Relaxed structures from a DFT study of these cases:
- a 2-atom Ti cluster on monolayer WS2
- a single Ti adatom on monolayer WS2
- a 3-atom Ti cluster on monolayer WS2
- a 4-atom Ti cluster on monolayer WS2
- a 5-atom Ti cluster on monolayer WS2
- a 6-atom Ti cluster on monolayer WS2

They can include metastable forms and reference structures, such as a clean host or a free molecule. Learned potentials proposed many of the starting structures, and made any amorphous part.

A slab (S32Ti4W16, net moment 2 μB), relaxed in r2SCAN+rVV10:
52
Lattice="12.6804 0 0 6.3402 10.9816 0 0 0 21.6" pbc="T T F"
S 1.566 0.904 2.027
S 4.753 0.918 2.011
S 7.947 0.903 2.029
S 11.097 0.921 1.999
S 3.172 3.658 2.013
S 6.339 3.66 2.011
S 9.493 3.659 1.97
S 12.7 3.662 1.969
S 4.756 6.429 2.029
S 7.915 6.39 1.971
S 11.096 6.405 1.963
S 14.274 6.387 1.97
S 15.846 9.147 1.998
S 6.343 9.15 2.001
S 9.519 9.168 1.969
S 12.671 9.168 1.969
W 11.1 2.788 3.523
W 9.514 5.492 3.533
W 12.677 5.491 3.535
W 7.962 8.218 3.522
W 11.094 8.233 3.532
W 14.227 8.212 3.522
W 4.755 2.745 3.576
W 7.942 2.759 3.562
W 14.243 2.756 3.562
W 6.361 5.499 3.563
W 15.83 5.5 3.561
W 17.433 8.297 3.559
W 15.905 10.949 3.554
W 9.509 10.958 3.562
W 12.676 10.962 3.56
W 18.969 10.953 3.56
S 1.559 0.901 5.148
S 4.754 0.905 5.126
S 7.951 0.902 5.14
S 3.161 3.666 5.125
S 6.351 3.666 5.131
S 9.524 3.682 5.108
S 12.669 3.681 5.114
S 4.755 6.436 5.141
S 7.952 6.406 5.108
S 11.095 6.407 5.092
S 14.242 6.404 5.11
S 9.523 9.13 5.112
S 12.666 9.132 5.107
S 11.096 1.05 5.249
S 15.732 9.085 5.248
S 6.463 9.082 5.253
Ti 17.436 8.483 6.672
Ti 16.047 10.864 6.683
Ti 18.805 10.851 6.664
Ti 17.344 10.037 8.801

A slab (S32Ti4W16, net moment 4 μB), relaxed in r2SCAN+rVV10:
52
Lattice="12.6804 0 0 6.3402 10.9816 0 0 0 21.6" pbc="T T F"
S 1.59 0.902 1.966
S 4.756 0.923 2
S 7.921 0.895 1.984
S 11.096 0.915 1.967
S 3.153 3.675 1.988
S 6.353 3.653 1.988
S 9.525 3.674 1.984
S 12.674 3.675 1.979
S 4.734 6.413 1.988
S 7.919 6.402 1.999
S 11.106 6.406 2.009
S 14.293 6.39 2.043
S 9.518 9.147 2
S 12.685 9.142 2.009
S 6.354 9.154 1.966
S 15.835 9.15 1.979
W 0 0.001 3.536
W 3.152 0.012 3.55
W 7.965 2.722 3.524
W 11.104 2.736 3.543
W 14.236 2.722 3.531
W 4.737 2.789 3.522
W 6.294 5.485 3.522
W 7.906 8.247 3.549
W 17.44 8.273 3.531
W 15.862 10.979 3.544
W 6.348 0.004 3.557
W 3.231 5.456 3.571
W 9.511 5.483 3.557
W 12.682 5.464 3.572
W 11.098 8.235 3.571
W 14.289 8.248 3.571
S 1.569 0.904 5.111
S 4.756 0.948 5.132
S 11.101 0.912 5.107
S 12.674 3.637 5.122
S 9.54 3.66 5.149
S 7.898 6.39 5.132
S 11.095 6.4 5.128
S 6.341 9.171 5.111
S 9.499 9.158 5.115
S 12.684 9.154 5.127
S 15.867 9.169 5.122
S 7.941 0.89 5.151
S 6.362 3.648 5.153
S 14.301 6.386 5.153
S 3.029 3.56 5.292
S 4.772 6.577 5.293
Ti 4.799 2.985 6.632
Ti 6.154 5.334 6.633
Ti 7.853 2.788 6.677
Ti 3.424 5.344 6.651

A slab (S32Ti4W16, net moment 2 μB), relaxed in r2SCAN+rVV10:
52
Lattice="12.6804 0 0 6.3402 10.9816 0 0 0 21.6" pbc="T T F"
S 1.594 0.929 1.968
S 4.745 0.929 1.968
S 7.921 0.911 2.001
S 11.098 0.911 2
S 6.364 3.647 2.024
S 12.657 3.647 2.025
S 3.171 3.663 2.007
S 9.51 3.671 1.998
S 4.753 6.404 2.009
S 7.909 6.408 1.968
S 11.111 6.406 1.972
S 14.268 6.405 2.01
S 6.332 9.136 1.968
S 12.69 9.136 1.971
S 9.511 9.151 1.962
S 15.85 9.175 2.025
W 9.505 5.535 3.527
W 7.928 8.238 3.534
W 11.093 8.238 3.534
W 6.378 10.959 3.524
W 9.51 10.979 3.534
W 12.641 10.964 3.526
W 9.51 0.059 3.56
W 1.587 2.723 3.558
W 4.755 2.72 3.557
W 7.985 2.714 3.556
W 11.037 2.715 3.555
W 3.17 5.49 3.574
W 6.362 5.504 3.558
W 12.664 5.501 3.56
W 4.776 8.247 3.56
W 14.248 8.246 3.562
S 1.599 0.896 5.111
S 4.74 0.898 5.113
S 3.171 3.647 5.123
S 6.369 3.645 5.142
S 12.656 3.643 5.141
S 4.767 6.411 5.123
S 7.932 6.429 5.114
S 11.086 6.427 5.112
S 14.256 6.411 5.126
S 6.364 9.149 5.112
S 12.657 9.149 5.112
S 9.511 9.152 5.095
S 15.854 9.18 5.142
S 7.797 0.848 5.263
S 11.213 0.85 5.251
S 9.506 3.8 5.258
Ti 9.511 0.241 6.68
Ti 8.126 2.623 6.658
Ti 10.9 2.627 6.686
Ti 9.626 1.744 8.774

A slab (S32Ti4W16, net moment 4 μB), relaxed in PBEsol:
52
Lattice="12.5852 0 0 6.2926 10.8991 0 0 0 21.4378" pbc="T T F"
S 1.577 0.891 1.933
S 11.011 0.909 1.939
S 12.573 3.647 1.945
S 6.309 9.088 1.933
S 15.713 9.086 1.945
S 4.721 0.913 1.97
S 7.859 0.892 1.955
S 3.132 3.647 1.951
S 6.303 3.627 1.964
S 9.449 3.647 1.955
S 14.185 6.343 2.008
S 4.7 6.363 1.951
S 7.862 6.354 1.97
S 11.024 6.359 1.978
S 9.447 9.078 1.973
S 12.59 9.072 1.978
W 3.129 0.014 3.525
W 6.299 0.001 3.533
W 9.448 0 3.52
W 12.583 0.001 3.512
W 7.902 2.704 3.499
W 11.017 2.716 3.52
W 14.128 2.703 3.497
W 4.698 2.758 3.503
W 3.202 5.417 3.542
W 9.442 5.444 3.533
W 12.588 5.423 3.544
W 6.253 5.452 3.503
W 7.845 8.183 3.525
W 11.016 8.172 3.546
W 14.182 8.185 3.544
W 17.309 8.212 3.497
S 1.558 0.904 5.09
S 4.721 0.936 5.12
S 7.875 0.877 5.142
S 11.015 0.906 5.088
S 6.315 3.62 5.125
S 9.47 3.641 5.142
S 12.583 3.609 5.101
S 7.843 6.343 5.12
S 14.198 6.335 5.132
S 11.015 6.352 5.108
S 6.289 9.098 5.09
S 9.426 9.09 5.093
S 12.592 9.083 5.108
S 15.751 9.096 5.101
S 3.012 3.536 5.232
S 4.737 6.523 5.232
Ti 7.802 2.762 6.576
Ti 4.746 2.962 6.589
Ti 3.414 5.295 6.598
Ti 6.101 5.308 6.589

A slab (S32Ti4W16, net moment 4 μB), relaxed in rev-vdW-DF2:
52
Lattice="12.6932 0 0 6.3466 10.9926 0 0 0 21.6218" pbc="T T F"
S 1.591 0.901 1.953
S 4.762 0.922 1.992
S 7.926 0.901 1.977
S 11.105 0.917 1.957
S 3.159 3.677 1.976
S 6.355 3.659 1.989
S 9.529 3.678 1.977
S 12.682 3.677 1.965
S 4.742 6.418 1.976
S 7.929 6.408 1.992
S 11.117 6.413 1.999
S 14.305 6.398 2.03
S 6.362 9.164 1.953
S 9.527 9.156 1.993
S 12.698 9.151 1.999
S 15.849 9.163 1.965
W 9.531 0 3.547
W 12.692 0.001 3.538
W 7.97 2.727 3.531
W 11.112 2.739 3.547
W 14.248 2.725 3.528
W 4.736 2.781 3.537
W 6.306 5.5 3.537
W 17.458 8.284 3.528
W 3.155 0.013 3.554
W 6.354 0.001 3.563
W 3.23 5.463 3.573
W 9.522 5.489 3.563
W 12.695 5.47 3.573
W 11.111 8.242 3.576
W 7.913 8.254 3.554
W 14.304 8.256 3.574
S 1.568 0.908 5.127
S 11.112 0.913 5.124
S 12.688 3.64 5.138
S 11.11 6.407 5.147
S 6.344 9.18 5.127
S 9.507 9.168 5.131
S 12.699 9.161 5.147
S 15.885 9.178 5.138
S 4.76 0.938 5.158
S 7.945 0.882 5.181
S 6.37 3.651 5.174
S 9.555 3.67 5.181
S 7.914 6.402 5.158
S 14.316 6.391 5.168
S 3.042 3.569 5.274
S 4.777 6.574 5.274
Ti 7.872 2.784 6.651
Ti 4.787 2.998 6.661
Ti 3.463 5.329 6.676
Ti 6.144 5.348 6.661

A slab (S32Ti4W16, net moment 2 μB), relaxed in PBEsol:
52
Lattice="12.5852 0 0 6.2926 10.8991 0 0 0 21.4378" pbc="T T F"
S 1.584 0.925 1.936
S 4.708 0.925 1.936
S 7.846 6.36 1.936
S 11.033 6.359 1.936
S 6.283 9.065 1.936
S 9.439 9.082 1.931
S 12.595 9.064 1.936
S 7.863 0.906 1.97
S 11.014 0.907 1.971
S 3.146 3.637 1.982
S 6.314 3.621 1.995
S 9.439 3.638 1.97
S 12.564 3.621 1.995
S 4.716 6.356 1.982
S 14.162 6.356 1.983
S 15.731 9.107 1.995
W 9.439 0.055 3.537
W 1.571 2.703 3.534
W 4.722 2.703 3.534
W 7.914 2.697 3.536
W 10.965 2.698 3.536
W 6.313 5.458 3.534
W 9.439 5.497 3.495
W 12.565 5.458 3.535
W 4.737 8.187 3.535
W 7.868 8.176 3.507
W 11.01 8.176 3.507
W 14.141 8.187 3.536
W 6.332 10.876 3.495
W 9.439 10.897 3.507
W 12.545 10.876 3.495
W 3.147 5.449 3.551
S 1.585 0.889 5.091
S 4.708 0.889 5.091
S 3.147 3.618 5.103
S 6.32 3.618 5.126
S 12.56 3.617 5.126
S 4.732 6.365 5.104
S 7.876 6.378 5.091
S 11.001 6.378 5.09
S 14.147 6.364 5.104
S 6.315 9.083 5.091
S 9.439 9.083 5.073
S 12.562 9.082 5.09
S 15.732 9.112 5.127
S 7.738 0.835 5.213
S 11.137 0.836 5.215
S 9.439 3.78 5.212
Ti 9.437 0.255 6.625
Ti 8.092 2.595 6.623
Ti 10.789 2.6 6.625
Ti 9.445 1.811 8.718

A slab (S32Ti4W16, net moment 2 μB), relaxed in rev-vdW-DF2:
52
Lattice="12.6932 0 0 6.3466 10.9926 0 0 0 21.6218" pbc="T T F"
S 1.597 0.931 1.957
S 4.75 0.932 1.957
S 7.93 0.914 1.994
S 11.11 0.914 1.994
S 3.173 3.668 2.002
S 6.368 3.652 2.016
S 9.52 3.668 1.994
S 12.671 3.653 2.017
S 4.756 6.41 2.002
S 7.915 6.413 1.957
S 11.126 6.413 1.958
S 14.282 6.411 2.003
S 6.338 9.144 1.957
S 12.703 9.143 1.958
S 9.52 9.161 1.951
S 15.866 9.185 2.017
W 9.52 5.543 3.526
W 7.936 8.245 3.535
W 11.105 8.246 3.535
W 6.388 10.969 3.526
W 9.52 10.99 3.536
W 12.653 10.97 3.526
W 9.52 0.058 3.568
W 1.585 2.725 3.563
W 4.761 2.725 3.564
W 7.983 2.72 3.568
W 11.056 2.719 3.568
W 3.173 5.496 3.58
W 6.367 5.507 3.563
W 12.673 5.506 3.565
W 4.779 8.257 3.563
W 14.261 8.257 3.566
S 1.601 0.897 5.129
S 4.746 0.896 5.129
S 3.173 3.65 5.141
S 4.772 6.42 5.141
S 7.943 6.434 5.129
S 11.096 6.435 5.129
S 14.269 6.419 5.143
S 6.371 9.158 5.128
S 9.52 9.16 5.11
S 12.668 9.159 5.129
S 12.669 3.649 5.164
S 6.37 3.651 5.163
S 15.868 9.188 5.164
S 7.808 0.844 5.262
S 11.232 0.843 5.261
S 9.519 3.809 5.262
Ti 9.52 0.265 6.693
Ti 8.163 2.615 6.694
Ti 10.877 2.615 6.692
Ti 9.524 1.829 8.803

A slab (S32Ti5W16, net moment 2 μB), relaxed in r2SCAN+rVV10:
53
Lattice="12.6804 0 0 6.3402 10.9816 0 0 0 21.6" pbc="T T F"
S 7.941 0.917 1.945
S 6.349 3.674 1.945
S 1.591 0.925 2.048
S 4.733 0.902 1.97
S 11.109 0.895 1.992
S 3.158 3.633 1.987
S 9.509 3.66 1.952
S 12.688 3.657 1.995
S 4.752 6.41 1.997
S 7.915 6.428 1.992
S 11.096 6.414 1.995
S 14.289 6.419 1.967
S 15.853 9.147 1.997
S 6.346 9.155 2.02
S 9.522 9.152 2.048
S 12.651 9.155 1.987
W 6.351 0.038 3.517
W 9.487 0.009 3.542
W 4.794 2.736 3.517
W 7.923 2.744 3.52
W 11.056 2.74 3.529
W 3.155 5.45 3.517
W 6.336 5.466 3.543
W 9.486 5.459 3.529
W 12.722 5.514 3.503
W 14.223 8.244 3.517
W 3.207 0.021 3.582
W 14.262 2.784 3.569
W 7.916 8.227 3.586
W 11.127 8.215 3.569
W 17.43 8.233 3.569
W 19.008 10.978 3.586
S 4.796 0.939 5.115
S 7.924 0.935 5.099
S 11.067 0.922 5.115
S 6.357 3.65 5.099
S 9.485 3.646 5.098
S 4.731 6.382 5.128
S 7.918 6.378 5.115
S 6.328 9.145 5.146
S 15.818 9.143 5.128
S 1.586 0.939 5.167
S 12.583 3.653 5.199
S 11.041 6.326 5.197
S 14.302 6.427 5.171
S 9.531 9.141 5.167
S 3.325 3.589 5.259
S 12.696 9.321 5.259
Ti 12.808 5.564 6.614
Ti 14.279 3.032 6.655
Ti 15.608 5.328 6.662
Ti 11.35 8.104 6.655
Ti 14.004 8.108 6.661

A slab (S32Ti5W16, net moment 2 μB), relaxed in r2SCAN+rVV10:
53
Lattice="12.6804 0 0 6.3402 10.9816 0 0 0 21.6" pbc="T T F"
S 1.577 0.883 1.997
S 4.758 0.914 1.957
S 7.917 0.913 1.958
S 11.098 0.879 1.982
S 3.169 3.674 1.98
S 6.334 3.68 1.979
S 9.508 3.669 1.979
S 12.679 3.675 1.98
S 4.763 6.435 2.014
S 7.916 6.428 2.006
S 11.086 6.411 1.99
S 14.278 6.421 1.989
S 9.514 9.128 1.996
S 12.682 9.136 1.985
S 15.858 9.128 1.998
S 6.34 9.201 2.074
W 1.576 2.713 3.502
W 4.754 2.727 3.526
W 7.914 2.728 3.522
W 11.104 2.702 3.491
W 9.509 5.503 3.548
W 12.69 5.534 3.534
W 9.545 10.956 3.535
W 12.677 10.979 3.53
W 15.819 10.959 3.535
W 12.669 0.096 3.597
W 6.34 5.499 3.566
W 15.842 5.506 3.553
W 7.955 8.248 3.585
W 11.11 8.235 3.568
W 14.263 8.239 3.567
W 17.414 8.255 3.594
S 4.771 0.911 5.101
S 7.902 0.914 5.095
S 6.337 3.644 5.095
S 3.173 3.662 5.11
S 9.504 3.658 5.097
S 12.666 3.656 5.12
S 4.755 6.403 5.131
S 7.929 6.407 5.135
S 11.093 6.394 5.148
S 9.541 9.153 5.134
S 12.684 9.168 5.12
S 15.827 9.161 5.138
S 14.284 6.414 5.175
S 6.351 9.212 5.179
S 1.743 0.846 5.298
S 10.934 0.842 5.308
Ti 11.214 2.747 6.609
Ti 14.137 2.746 6.597
Ti 12.68 0.385 6.713
Ti 12.728 5.216 6.823
Ti 12.689 2.745 8.649

A slab (S32Ti5W16), relaxed in r2SCAN+rVV10:
53
Lattice="12.6804 0 0 6.3402 10.9816 0 0 0 21.6" pbc="T T F"
S 1.589 0.918 2.039
S 4.736 0.904 1.969
S 7.94 0.917 1.951
S 11.108 0.898 1.993
S 3.162 3.633 1.985
S 6.349 3.672 1.951
S 9.512 3.662 1.952
S 12.691 3.654 1.992
S 4.753 6.41 1.997
S 7.917 6.425 1.993
S 11.095 6.418 1.992
S 14.287 6.418 1.958
S 15.853 9.147 1.997
S 6.347 9.155 2.021
S 9.515 9.153 2.039
S 12.653 9.158 1.985
W 6.35 0.035 3.525
W 9.49 0.011 3.543
W 4.79 2.736 3.524
W 7.927 2.746 3.522
W 11.059 2.745 3.534
W 3.152 5.453 3.513
W 6.34 5.467 3.543
W 9.492 5.46 3.534
W 12.721 5.514 3.495
W 14.224 8.24 3.513
W 3.204 0.019 3.578
W 12.667 0.001 3.586
W 14.27 2.775 3.563
W 7.92 8.224 3.586
W 11.124 8.225 3.563
W 17.432 8.234 3.57
S 4.79 0.935 5.121
S 7.925 0.937 5.101
S 11.067 0.925 5.119
S 6.359 3.65 5.101
S 9.488 3.648 5.106
S 4.733 6.381 5.131
S 7.92 6.377 5.119
S 6.329 9.145 5.145
S 15.818 9.145 5.131
S 1.585 0.939 5.161
S 12.581 3.659 5.202
S 11.044 6.32 5.202
S 14.295 6.423 5.151
S 9.531 9.139 5.162
S 3.317 3.585 5.269
S 12.688 9.316 5.269
Ti 12.816 5.569 6.62
Ti 14.267 3.022 6.662
Ti 15.643 5.359 6.657
Ti 11.336 8.1 6.662
Ti 14.048 8.122 6.657

A slab (S32Ti5W16, net moment 2 μB), relaxed in r2SCAN+rVV10:
53
Lattice="12.6804 0 0 6.3402 10.9816 0 0 0 21.6" pbc="T T F"
S 1.582 0.924 1.974
S 4.754 0.932 1.975
S 7.925 0.927 1.977
S 11.093 0.932 1.977
S 3.16 3.669 1.988
S 6.354 3.674 1.986
S 9.518 3.688 2.011
S 12.673 3.688 2.009
S 4.753 6.39 1.987
S 7.928 6.387 1.995
S 14.267 6.383 1.999
S 6.332 9.146 1.958
S 9.514 9.116 1.987
S 12.675 9.116 1.993
S 15.856 9.147 1.959
S 11.097 6.456 2.069
W 4.763 2.789 3.532
W 14.268 2.754 3.547
W 4.754 8.232 3.535
W 7.893 8.213 3.538
W 14.3 8.212 3.539
W 9.519 10.945 3.491
W 12.669 10.948 3.497
W 6.334 10.961 3.521
W 15.852 10.962 3.523
W 7.919 2.759 3.551
W 11.096 2.753 3.563
W 3.179 5.487 3.571
W 6.339 5.492 3.566
W 9.489 5.514 3.589
W 12.704 5.511 3.59
W 11.091 8.33 3.597
S 1.579 0.911 5.104
S 4.745 0.909 5.116
S 7.927 0.915 5.109
S 11.094 0.897 5.093
S 9.511 3.661 5.128
S 12.683 3.659 5.129
S 4.758 6.417 5.121
S 7.902 6.413 5.141
S 14.292 6.411 5.14
S 6.319 9.15 5.101
S 15.87 9.15 5.102
S 3.165 3.647 5.152
S 6.358 3.664 5.168
S 11.096 6.469 5.182
S 9.352 9.082 5.308
S 12.836 9.085 5.304
Ti 3.29 0.005 6.605
Ti 6.209 0.011 6.595
Ti 11.093 8.635 6.727
Ti 4.792 2.474 6.82
Ti 4.753 0.021 8.645

A slab (S32Ti5W16, net moment 2 μB), relaxed in r2SCAN+rVV10:
53
Lattice="12.6804 0 0 6.3402 10.9816 0 0 0 21.6" pbc="T T F"
S 1.59 0.915 1.96
S 4.75 0.914 1.961
S 7.927 0.88 1.991
S 11.093 0.881 1.99
S 3.17 3.679 1.981
S 6.345 3.666 1.986
S 9.51 3.668 1.972
S 12.675 3.668 1.986
S 4.749 6.429 2.013
S 7.91 6.417 1.98
S 11.111 6.417 1.98
S 14.272 6.43 2.014
S 6.339 9.13 1.994
S 9.511 9.142 1.98
S 12.681 9.13 1.994
S 15.85 9.199 2.068
W 1.59 2.727 3.528
W 4.75 2.727 3.529
W 7.952 2.704 3.502
W 11.069 2.704 3.502
W 9.511 5.531 3.518
W 6.374 10.955 3.538
W 9.51 10.98 3.534
W 12.647 10.955 3.539
W 9.51 0.095 3.594
W 6.35 5.503 3.553
W 12.672 5.504 3.554
W 15.851 5.498 3.568
W 7.937 8.236 3.559
W 11.084 8.236 3.56
W 4.78 8.256 3.587
W 14.241 8.256 3.588
S 1.605 0.913 5.101
S 4.734 0.913 5.102
S 3.17 3.645 5.101
S 6.346 3.651 5.101
S 9.51 3.703 5.145
S 12.675 3.652 5.101
S 4.759 6.406 5.13
S 7.928 6.401 5.149
S 14.263 6.407 5.131
S 6.369 9.153 5.136
S 9.51 9.164 5.117
S 12.651 9.152 5.137
S 11.093 6.401 5.15
S 15.851 9.213 5.18
S 7.763 0.845 5.308
S 11.254 0.846 5.302
Ti 8.063 2.733 6.616
Ti 10.958 2.733 6.616
Ti 9.511 0.367 6.702
Ti 9.51 5.131 6.993
Ti 9.516 2.661 8.693

A slab (S32Ti5W16, net moment 6 μB), relaxed in r2SCAN+rVV10:
53
Lattice="12.6804 0 0 6.3402 10.9816 0 0 0 21.6" pbc="T T F"
S 1.585 0.904 1.938
S 11.065 0.907 1.94
S 3.153 3.609 1.897
S 9.5 3.644 1.946
S 4.751 6.383 1.863
S 14.202 6.415 1.897
S 6.355 9.145 1.913
S 15.798 9.143 1.898
S 4.729 0.875 1.956
S 7.905 0.874 1.956
S 12.662 3.649 1.963
S 6.322 3.658 1.972
S 7.908 6.398 1.973
S 11.085 6.391 1.976
S 9.492 9.134 1.976
S 12.624 9.141 1.964
W 15.842 5.504 3.39
W 17.386 8.181 3.423
W 12.669 0.01 3.483
W 1.582 2.723 3.503
W 4.706 2.713 3.478
W 7.939 2.703 3.494
W 11.072 2.718 3.521
W 6.266 5.545 3.518
W 9.497 5.454 3.519
W 12.688 5.474 3.526
W 7.899 8.228 3.506
W 11.062 8.211 3.549
W 14.246 8.223 3.477
W 15.847 10.934 3.511
W 9.476 10.968 3.535
W 12.651 10.976 3.525
S 6.307 3.697 5.04
S 6.238 9.14 4.979
S 7.916 0.845 5.121
S 1.557 0.91 5.087
S 4.744 0.899 5.142
S 11.082 0.885 5.071
S 9.492 3.637 5.118
S 12.679 3.635 5.072
S 3.181 3.752 5.056
S 7.929 6.306 5.15
S 11.094 6.373 5.094
S 14.356 6.413 5.066
S 15.861 9.037 5.07
S 9.457 9.133 5.132
S 12.675 9.126 5.073
Ti 4.278 6.57 5.648
Ti 7.656 2.741 6.613
Ti 4.915 2.879 6.594
Ti 6.372 5.351 6.641
Ti 7.602 8.166 6.632
S 5.626 7.272 7.738

A slab (S32Ti5W16), relaxed in PBEsol:
53
Lattice="12.5852 0 0 6.2926 10.8991 0 0 0 21.4378" pbc="T T F"
S 4.696 0.894 1.925
S 7.888 0.912 1.919
S 3.139 3.61 1.946
S 6.307 3.65 1.919
S 9.447 3.638 1.924
S 14.177 6.369 1.935
S 12.561 9.088 1.946
S 1.57 0.908 2.002
S 11.025 0.887 1.966
S 12.593 3.624 1.954
S 4.719 6.366 1.975
S 7.854 6.38 1.966
S 11.008 6.369 1.955
S 6.293 9.083 2.004
S 9.437 9.08 2.002
S 15.739 9.078 1.975
W 3.174 0.016 3.543
W 6.299 0.036 3.489
W 9.417 0.009 3.523
W 4.754 2.712 3.489
W 7.871 2.728 3.494
W 10.985 2.721 3.51
W 14.162 2.752 3.525
W 3.135 5.41 3.494
W 6.289 5.426 3.523
W 9.422 5.428 3.51
W 12.614 5.466 3.468
W 11.038 8.164 3.525
W 14.118 8.185 3.494
W 12.574 0.004 3.565
W 7.864 8.162 3.565
W 17.296 8.169 3.562
S 1.581 0.945 5.143
S 4.747 0.924 5.094
S 7.86 0.932 5.079
S 10.986 0.919 5.104
S 6.31 3.616 5.079
S 9.423 3.624 5.086
S 4.691 6.319 5.118
S 7.862 6.329 5.104
S 14.178 6.369 5.107
S 6.286 9.079 5.131
S 9.475 9.071 5.143
S 15.684 9.078 5.117
S 3.311 3.538 5.231
S 12.498 3.619 5.176
S 10.956 6.289 5.176
S 12.585 9.272 5.231
Ti 14.21 3.012 6.585
Ti 15.479 5.262 6.617
Ti 12.717 5.526 6.562
Ti 13.87 8.049 6.617
Ti 11.286 8.075 6.585

A slab (S32Ti5W16), relaxed in rev-vdW-DF2:
53
Lattice="12.6932 0 0 6.3466 10.9926 0 0 0 21.6218" pbc="T T F"
S 7.952 0.92 1.941
S 6.359 3.679 1.942
S 9.526 3.668 1.946
S 1.585 0.917 2.022
S 4.739 0.904 1.95
S 11.118 0.897 1.985
S 3.168 3.641 1.972
S 12.699 3.656 1.979
S 4.759 6.418 1.993
S 7.923 6.431 1.985
S 11.103 6.421 1.979
S 14.299 6.423 1.959
S 6.349 9.162 2.02
S 9.52 9.159 2.022
S 12.671 9.167 1.972
S 15.871 9.157 1.993
W 6.353 0.037 3.524
W 4.795 2.736 3.524
W 11.076 2.744 3.54
W 7.938 2.751 3.526
W 3.163 5.456 3.526
W 9.501 5.472 3.54
W 12.725 5.515 3.501
W 14.24 8.255 3.526
W 3.202 0.017 3.572
W 9.498 0.009 3.551
W 12.681 0.004 3.591
W 14.284 2.777 3.557
W 6.344 5.473 3.551
W 7.93 8.232 3.591
W 11.133 8.234 3.557
W 17.447 8.241 3.584
S 4.787 0.932 5.134
S 7.93 0.94 5.118
S 11.08 0.924 5.14
S 6.366 3.649 5.118
S 9.502 3.654 5.125
S 7.927 6.385 5.14
S 1.592 0.948 5.177
S 12.605 3.652 5.216
S 11.052 6.342 5.216
S 4.737 6.38 5.151
S 14.301 6.425 5.157
S 9.55 9.149 5.177
S 6.34 9.157 5.165
S 15.827 9.157 5.151
S 3.331 3.572 5.278
S 12.692 9.343 5.278
Ti 12.829 5.575 6.629
Ti 14.325 3.06 6.664
Ti 15.596 5.299 6.696
Ti 11.399 8.127 6.664
Ti 13.974 8.109 6.696

A slab (S32Ti5W16, net moment 2 μB), relaxed in PBEsol:
53
Lattice="12.5852 0 0 6.2926 10.8991 0 0 0 21.4378" pbc="T T F"
S 1.581 0.904 1.922
S 4.711 0.904 1.922
S 6.296 3.648 1.948
S 12.582 3.648 1.948
S 3.146 3.651 1.946
S 9.439 3.65 1.948
S 7.882 0.868 1.951
S 10.996 0.868 1.951
S 4.71 6.386 1.981
S 7.859 6.37 1.961
S 11.018 6.37 1.96
S 14.168 6.387 1.981
S 6.297 9.054 1.966
S 9.439 9.066 1.962
S 12.582 9.054 1.967
S 15.731 9.13 2.041
W 1.574 2.705 3.494
W 4.718 2.705 3.494
W 7.88 2.684 3.47
W 10.998 2.684 3.47
W 6.297 5.467 3.527
W 9.439 5.487 3.512
W 12.581 5.468 3.526
W 15.731 5.455 3.539
W 7.877 8.17 3.548
W 11.001 8.17 3.547
W 6.323 10.876 3.501
W 9.439 10.897 3.509
W 12.555 10.876 3.502
W 9.439 0.081 3.582
W 4.741 8.196 3.566
W 14.137 8.196 3.567
S 1.587 0.909 5.077
S 4.706 0.909 5.077
S 3.146 3.61 5.07
S 6.296 3.633 5.084
S 9.439 3.627 5.085
S 12.582 3.633 5.084
S 4.718 6.359 5.109
S 14.16 6.358 5.11
S 6.318 9.097 5.119
S 9.439 9.1 5.105
S 12.56 9.097 5.119
S 7.715 0.852 5.24
S 11.163 0.852 5.24
S 7.849 6.346 5.151
S 11.029 6.346 5.151
S 15.732 9.143 5.174
Ti 7.996 2.701 6.583
Ti 10.881 2.701 6.582
Ti 9.439 0.426 6.677
Ti 9.439 5.113 6.781
Ti 9.439 3.204 8.585

A slab (S32Ti5W16), relaxed in rev-vdW-DF2:
53
Lattice="12.6932 0 0 6.3466 10.9926 0 0 0 21.6218" pbc="T T F"
S 1.597 0.911 1.949
S 4.75 0.911 1.95
S 7.936 0.883 1.975
S 11.103 0.883 1.975
S 3.173 3.678 1.97
S 6.346 3.676 1.97
S 9.52 3.676 1.981
S 12.694 3.676 1.97
S 4.752 6.438 1.999
S 7.925 6.422 1.981
S 11.115 6.422 1.981
S 14.288 6.438 1.999
S 6.35 9.137 1.986
S 9.52 9.144 1.985
S 12.69 9.136 1.986
S 15.866 9.199 2.048
W 1.589 2.728 3.528
W 4.758 2.728 3.528
W 7.932 2.709 3.513
W 11.108 2.709 3.513
W 9.52 5.538 3.543
W 6.38 10.972 3.537
W 9.52 10.99 3.544
W 12.66 10.972 3.537
W 9.52 0.073 3.594
W 6.349 5.511 3.556
W 12.69 5.512 3.556
W 15.867 5.502 3.567
W 7.936 8.24 3.577
W 11.104 8.24 3.577
W 4.78 8.265 3.59
W 14.26 8.265 3.591
S 1.601 0.915 5.122
S 4.745 0.915 5.122
S 3.173 3.645 5.112
S 6.339 3.67 5.132
S 9.52 3.658 5.138
S 12.701 3.67 5.132
S 4.758 6.415 5.146
S 14.282 6.415 5.146
S 9.52 9.172 5.142
S 7.915 6.403 5.183
S 11.125 6.403 5.183
S 6.367 9.172 5.158
S 12.672 9.172 5.158
S 15.867 9.216 5.196
S 7.803 0.867 5.271
S 11.237 0.867 5.271
Ti 8.063 2.742 6.649
Ti 10.977 2.742 6.648
Ti 9.52 0.481 6.786
Ti 9.52 5.221 6.801
Ti 9.52 3.022 8.641
